Relaxed structures from a DFT study of the CsCl-type NiAl(110) / about 10 Å of melt-quenched Ta3SiN2 / CsCl-type NiAl(110) junction

They can include metastable forms and reference structures, such as a clean host or a free molecule. Learned potentials proposed many of the starting structures, and made any amorphous part.

One of the parted halves (40 Al, 22 N, 40 Ni, 11 Si and 33 Ta atoms), relaxed in r2SCAN with the first 32 atoms held:
146
Lattice="9.9204 0 0 3.3068 9.353 0 0 0 42" pbc="T T F"
Ni 1.653 1.169 6.5
Al 4.133 1.169 6.5
Ni 6.614 1.169 6.5
Al 9.094 1.169 6.5
Al 2.48 3.507 6.5
Ni 4.96 3.507 6.5
Al 7.44 3.507 6.5
Ni 9.92 3.507 6.5
Ni 3.307 5.846 6.5
Al 5.787 5.846 6.5
Ni 8.267 5.846 6.5
Al 10.747 5.846 6.5
Al 4.133 8.184 6.5
Ni 6.614 8.184 6.5
Al 9.094 8.184 6.5
Ni 11.574 8.184 6.5
Ni 0 0 8.525
Al 2.48 0 8.525
Ni 4.96 0 8.525
Al 7.44 0 8.525
Al 0.827 2.338 8.525
Ni 3.307 2.338 8.525
Al 5.787 2.338 8.525
Ni 8.267 2.338 8.525
Ni 1.653 4.676 8.525
Al 4.133 4.676 8.525
Ni 6.614 4.676 8.525
Al 9.094 4.676 8.525
Al 2.48 7.015 8.525
Ni 4.96 7.015 8.525
Al 7.44 7.015 8.525
Ni 9.92 7.015 8.525
Ni 1.654 1.183 10.519
Al 2.483 3.511 10.533
Ni 9.926 3.514 10.531
Ni 3.294 5.847 10.527
Al 5.786 5.834 10.538
Al 10.735 5.856 10.543
Al 4.126 8.193 10.526
Ni 6.604 8.173 10.503
Ni 11.58 8.199 10.544
Al 4.149 1.164 10.551
Ni 6.62 1.162 10.606
Al 9.088 1.177 10.556
Ni 4.971 3.501 10.557
Al 7.444 3.489 10.566
Ni 8.255 5.822 10.552
Al 9.095 8.181 10.56
Al 2.508 0.013 12.501
Ni 3.312 2.364 12.545
Ni 11.543 4.668 12.535
Ni 4.952 7.041 12.515
Al 7.443 7.039 12.536
Ni 5.01 0.02 12.609
Al 5.806 2.345 12.637
Ni 8.269 2.302 12.633
Al 10.733 2.329 12.568
Al 4.101 4.705 12.553
Ni 6.618 4.665 12.585
Al 9.076 4.65 12.596
Al 2.473 6.983 12.564
Ni 9.917 7 12.588
Al 10.763 9.331 12.638
Ni 13.202 9.336 12.561
Ni 1.67 1.114 14.508
Al 5.765 5.923 14.484
Al 4.215 8.189 14.496
Ni 6.734 8.335 14.521
Al 4.116 1.304 14.568
Ni 9.853 3.414 14.621
Al 2.418 3.514 14.564
Ni 4.959 3.702 14.562
Al 10.67 5.75 14.593
Ni 8.146 5.852 14.6
Al 9.122 8.11 14.63
Ni 11.68 8.057 14.63
Al 9.175 1.099 14.72
Al 7.46 3.492 14.717
Ni 3.252 5.841 14.683
Ni 6.654 1.035 14.832
Si 5.678 2.465 16.37
Si 7.174 7.212 16.418
Si 10.891 8.99 16.47
Si 4.441 6.677 16.567
Ta 1.28 2.227 16.785
Ta 9.18 5.075 16.923
Ta 3.68 4.226 16.967
Ta 6.412 4.839 17.117
Ta 11.611 6.496 17.061
Ta 3.556 8.95 17.067
Ta 4.219 0.41 17.214
Ta 8.171 1.97 17.253
N 2.162 0.52 17.719
Si 9.201 7.78 17.662
N 9.742 3.28 17.773
N 2.6 3.059 18.123
N 4.931 4.668 18.6
N 7.861 5.014 18.694
N 4.738 1.563 18.941
Ta 11.244 4.358 19.031
Ta 5.684 8.18 18.98
Ta 11.39 8.641 19.108
Ta 3.592 6.225 19.168
N 3.587 8.388 19.158
N 8.35 1.315 19.317
N 11.334 6.51 19.384
Ta 2.733 1.67 19.6
Ta 8.619 3.302 19.634
Ta 9.199 6.3 19.81
Ta 8.264 9.086 19.881
Ta 6.257 5.264 20.046
N 7.294 7.21 20.039
N 10.709 2.586 20.083
Si 5.539 2.616 20.178
Ta 10.124 0.659 20.495
N 2.676 4.7 20.601
N 5.904 1.181 21.157
N 11.931 8.584 21.292
Ta 11.704 6.343 21.593
Si 5.94 9.228 21.603
Ta 4.245 4.515 21.839
Ta 1.376 3.316 21.918
N 9.698 6.847 21.904
Si 8.025 4.248 22.047
N 5.885 5.849 22.125
Ta 10.072 8.975 22.074
Ta 7.641 7.124 22.209
N 10.255 1.398 22.437
Ta 4.308 1.639 22.507
N 3.433 6.599 22.666
Ta 12.993 8.736 23.159
Ta 8.844 2.417 23.54
N 8.56 8.893 23.471
Ta 9.857 5.322 23.553
N 7.994 0.492 23.735
Ta 5.098 6.575 23.828
Ta 1.639 1.423 24.103
N 10.636 3.433 24.093
Ta 5.826 3.596 24.116
Ta 2.828 4.047 24.2
N 4.851 8.667 24.316
Si 12.121 6.575 24.387
Ta 6.887 8.742 24.543
Ta 6.278 0.962 24.615
Si 7.545 6.076 24.778
Si 3.999 2.012 25.23

One of the parted halves (40 Al and 40 Ni atoms), relaxed in r2SCAN with the first 32 atoms held:
80
Lattice="9.9204 0 0 3.3068 9.353 0 0 0 42" pbc="T T F"
Al 0.782 0.024 32.627
Ni 3.262 0.024 32.627
Al 5.742 0.024 32.627
Ni 8.222 0.024 32.627
Ni 1.609 2.362 32.627
Al 4.089 2.362 32.627
Ni 6.569 2.362 32.627
Al 9.049 2.362 32.627
Al 2.435 4.7 32.627
Ni 4.916 4.7 32.627
Al 7.396 4.7 32.627
Ni 9.876 4.7 32.627
Ni 3.262 7.039 32.627
Al 5.742 7.039 32.627
Ni 8.222 7.039 32.627
Al 10.702 7.039 32.627
Al 2.435 1.193 34.652
Ni 4.916 1.193 34.652
Al 7.396 1.193 34.652
Ni 9.876 1.193 34.652
Ni 3.262 3.531 34.652
Al 5.742 3.531 34.652
Ni 8.222 3.531 34.652
Al 10.702 3.531 34.652
Al 4.089 5.87 34.652
Ni 6.569 5.87 34.652
Al 9.049 5.87 34.652
Ni 11.529 5.87 34.652
Ni 4.916 8.208 34.652
Al 7.396 8.208 34.652
Ni 9.876 8.208 34.652
Al 12.356 8.208 34.652
Al 2.434 1.192 26.485
Al 7.395 1.192 26.484
Al 5.741 3.531 26.484
Al 10.701 3.531 26.484
Al 4.088 5.869 26.485
Al 9.048 5.869 26.484
Al 7.395 8.207 26.485
Al 12.355 8.207 26.485
Ni 4.915 1.192 26.662
Ni 9.875 1.193 26.662
Ni 3.261 3.531 26.662
Ni 8.221 3.531 26.663
Ni 6.568 5.869 26.662
Ni 11.528 5.869 26.662
Ni 4.915 8.207 26.663
Ni 9.875 8.207 26.662
Al 0.781 0.023 28.575
Ni 3.262 0.024 28.606
Al 5.741 0.023 28.574
Ni 8.221 0.024 28.605
Ni 1.608 2.362 28.605
Al 4.088 2.362 28.574
Ni 6.568 2.361 28.605
Al 9.048 2.362 28.574
Al 2.435 4.7 28.574
Ni 4.915 4.7 28.605
Al 7.395 4.7 28.574
Ni 9.875 4.7 28.605
Ni 3.261 7.038 28.606
Al 5.741 7.038 28.575
Ni 8.222 7.038 28.606
Al 10.702 7.038 28.574
Al 2.435 1.193 30.611
Ni 4.915 1.193 30.601
Al 7.395 1.193 30.611
Ni 9.875 1.193 30.601
Ni 3.262 3.531 30.601
Al 5.742 3.531 30.611
Ni 8.222 3.531 30.601
Al 10.702 3.531 30.611
Al 4.088 5.869 30.611
Ni 6.569 5.869 30.601
Al 9.049 5.869 30.611
Ni 11.529 5.869 30.601
Ni 4.915 8.208 30.601
Al 7.395 8.207 30.611
Ni 9.875 8.208 30.601
Al 12.355 8.208 30.611

One of the parted halves (40 Al and 39 Ni atoms), relaxed in r2SCAN with the first 32 atoms held:
79
Lattice="9.9204 0 0 3.3068 9.353 0 0 0 42" pbc="T T F"
Ni 1.653 1.169 6.5
Al 4.133 1.169 6.5
Ni 6.614 1.169 6.5
Al 9.094 1.169 6.5
Al 2.48 3.507 6.5
Ni 4.96 3.507 6.5
Al 7.44 3.507 6.5
Ni 9.92 3.507 6.5
Ni 3.307 5.846 6.5
Al 5.787 5.846 6.5
Ni 8.267 5.846 6.5
Al 10.747 5.846 6.5
Al 4.133 8.184 6.5
Ni 6.614 8.184 6.5
Al 9.094 8.184 6.5
Ni 11.574 8.184 6.5
Ni 0 0 8.525
Al 2.48 0 8.525
Ni 4.96 0 8.525
Al 7.44 0 8.525
Al 0.827 2.338 8.525
Ni 3.307 2.338 8.525
Al 5.787 2.338 8.525
Ni 8.267 2.338 8.525
Ni 1.653 4.676 8.525
Al 4.133 4.676 8.525
Ni 6.614 4.676 8.525
Al 9.094 4.676 8.525
Al 2.48 7.015 8.525
Ni 4.96 7.015 8.525
Al 7.44 7.015 8.525
Ni 9.92 7.015 8.525
Ni 1.655 1.17 10.542
Al 4.137 1.17 10.542
Al 9.093 1.169 10.542
Al 2.482 3.509 10.534
Al 7.44 3.505 10.542
Ni 3.309 5.847 10.52
Al 5.788 5.846 10.534
Ni 8.269 5.846 10.545
Al 10.75 5.847 10.534
Al 4.135 8.185 10.533
Ni 6.613 8.184 10.55
Al 9.097 8.186 10.542
Ni 6.614 1.17 10.607
Ni 4.971 3.495 10.562
Ni 9.924 3.508 10.551
Ni 11.566 8.198 10.562
Ni 8.277 2.344 12.541
Ni 3.317 2.358 12.532
Al 4.124 4.697 12.54
Ni 6.599 4.677 12.533
Ni 11.565 4.669 12.542
Al 2.495 6.997 12.54
Ni 4.975 7.025 12.541
Ni 9.941 7.015 12.533
Ni 3.301 9.337 12.532
Ni 8.262 9.349 12.541
Al 2.479 0.008 12.57
Al 0.834 2.331 12.571
Al 9.092 4.682 12.573
Al 7.448 7.011 12.572
Al 7.425 0.025 12.671
Al 5.807 2.316 12.671
Ni 1.659 1.169 14.484
Ni 9.859 3.462 14.493
Ni 4.894 3.609 14.465
Ni 3.311 5.847 14.473
Ni 8.271 5.847 14.483
Ni 11.647 8.086 14.465
Ni 6.684 8.231 14.493
Al 9.107 1.118 14.614
Al 4.129 1.223 14.613
Al 7.398 3.532 14.614
Al 9.143 8.163 14.613
Al 2.447 3.511 14.676
Al 10.742 5.81 14.674
Al 5.799 5.885 14.673
Al 4.174 8.181 14.675

One of the parted halves (40 Al, 22 N, 41 Ni, 11 Si and 33 Ta atoms), relaxed in r2SCAN with the first 32 atoms held:
147
Lattice="9.9204 0 0 3.3068 9.353 0 0 0 42" pbc="T T F"
Ni 0.92 2.041 32.513
Al 3.401 2.041 32.513
Ni 5.881 2.041 32.513
Al 8.361 2.041 32.513
Al 1.747 4.38 32.513
Ni 4.227 4.38 32.513
Al 6.707 4.38 32.513
Ni 9.187 4.38 32.513
Ni 2.574 6.718 32.513
Al 5.054 6.718 32.513
Ni 7.534 6.718 32.513
Al 10.014 6.718 32.513
Al 3.401 9.056 32.513
Ni 5.881 9.056 32.513
Al 8.361 9.056 32.513
Ni 10.841 9.056 32.513
Al 1.747 0.872 34.538
Ni 4.227 0.872 34.538
Al 6.707 0.872 34.538
Ni 9.187 0.872 34.538
Ni 2.574 3.21 34.538
Al 5.054 3.21 34.538
Ni 7.534 3.21 34.538
Al 10.014 3.21 34.538
Al 3.401 5.549 34.538
Ni 5.881 5.549 34.538
Al 8.361 5.549 34.538
Ni 10.841 5.549 34.538
Ni 4.227 7.887 34.538
Al 6.707 7.887 34.538
Ni 9.187 7.887 34.538
Al 11.668 7.887 34.538
Si 5.651 6.827 15.957
Si 10.57 2.115 16.472
N 8.911 6.226 16.524
Ta 7.351 5.008 16.64
Si 10.36 7.261 16.628
Si 9.011 0.132 16.685
Si 2.901 1.414 16.905
Ta 4.304 4.653 16.934
Ta 7.696 8.04 16.915
Ta 5.469 1.995 17.026
N 4.28 6.758 17.176
Ta 10.263 4.696 17.352
Ni 10.238 9.303 17.381
Ta 8.181 2.395 17.619
N 2.437 4.603 17.646
Ta 4.604 8.807 17.647
Ta 2.42 6.675 18.133
Si 6.195 3.924 18.623
N 4.64 1.411 18.748
Ta 5.833 6.488 18.7
N 7.642 7.75 18.826
Ta 1.047 2.316 19.122
Ta 3.641 3.169 19.195
N 10.157 4.257 19.292
Ta 9.739 7.521 19.314
Ta 8.953 0.011 19.559
Ta 3.335 0.156 19.617
N 1.185 0.313 19.557
N 8.466 2.062 19.568
Ta 6.307 1.49 19.947
Ta 8.395 4.952 19.924
N 11.653 6.268 20.022
N 10.496 8.917 20.573
N 5.416 6.311 20.708
Ta 11.379 4.397 20.995
N 3.516 4.194 21.055
Ta 5.634 4.231 21.09
Ta 3.455 6.53 21.083
N 8.695 6.694 21.059
N 3.16 8.404 21.288
N 10.591 2.514 21.467
Ta 8.531 2.783 21.638
Ta 1.147 0.59 21.701
N 6.549 9.15 21.748
Ta 8.715 8.758 21.768
N 7.479 4.715 21.917
Ta 3.832 1.994 22.145
Ta 6.806 6.82 22.078
Ta 11.528 9.159 22.417
Si 6.316 1.798 22.706
Ta 9.349 5.549 22.815
N 5.219 3.494 22.982
N 3.748 6.285 23.138
N 11.425 4.912 23.18
N 10.213 7.646 23.178
N 9.053 3.576 23.581
Ta 1.153 2.793 23.738
Ta 3.515 4.323 23.881
Ta 6.905 4.291 23.93
Ta 6.216 9.021 23.869
Ta 11.887 6.831 24.058
Si 5.122 6.677 24.203
Ta 9.246 9.206 24.341
Si 3.522 9.35 24.28
Ta 8.194 1.832 24.421
Si 7.737 6.867 24.525
Si 3.526 1.93 24.787
Ni 4.227 7.951 25.937
Ni 5.812 5.493 26.052
Ni 2.424 3.378 26.288
Al 1.802 0.91 26.367
Al 5.045 3.19 26.359
Al 9.966 3.258 26.438
Ni 10.8 5.624 26.435
Al 3.343 5.65 26.409
Ni 9.109 7.738 26.439
Ni 4.313 0.662 26.456
Ni 9.317 0.909 26.505
Ni 7.481 3.227 26.509
Al 8.33 5.451 26.486
Al 6.629 7.858 26.538
Al 11.644 7.972 26.538
Al 6.763 0.874 26.638
Ni 0.955 2.027 28.422
Al 3.403 2.063 28.387
Al 1.722 4.382 28.433
Ni 4.177 4.4 28.394
Al 6.651 4.417 28.448
Al 5.035 6.712 28.372
Al 3.453 9.025 28.445
Al 8.378 2.046 28.503
Ni 5.854 2.097 28.474
Ni 9.159 4.384 28.494
Ni 2.563 6.697 28.533
Ni 7.545 6.723 28.507
Al 10.02 6.713 28.491
Al 8.405 9.04 28.506
Ni 5.917 9.079 28.482
Ni 10.908 9.026 28.595
Al 1.751 0.874 30.484
Ni 4.232 0.907 30.486
Al 6.706 0.897 30.504
Ni 9.193 0.858 30.514
Ni 2.557 3.198 30.468
Al 5.039 3.241 30.478
Ni 7.526 3.23 30.503
Al 10.013 3.194 30.483
Al 3.409 5.53 30.49
Ni 10.836 5.521 30.495
Ni 5.886 5.581 30.471
Al 8.358 5.552 30.508
Ni 4.253 7.875 30.46
Al 6.716 7.904 30.497
Ni 9.2 7.893 30.52
Al 11.69 7.865 30.536
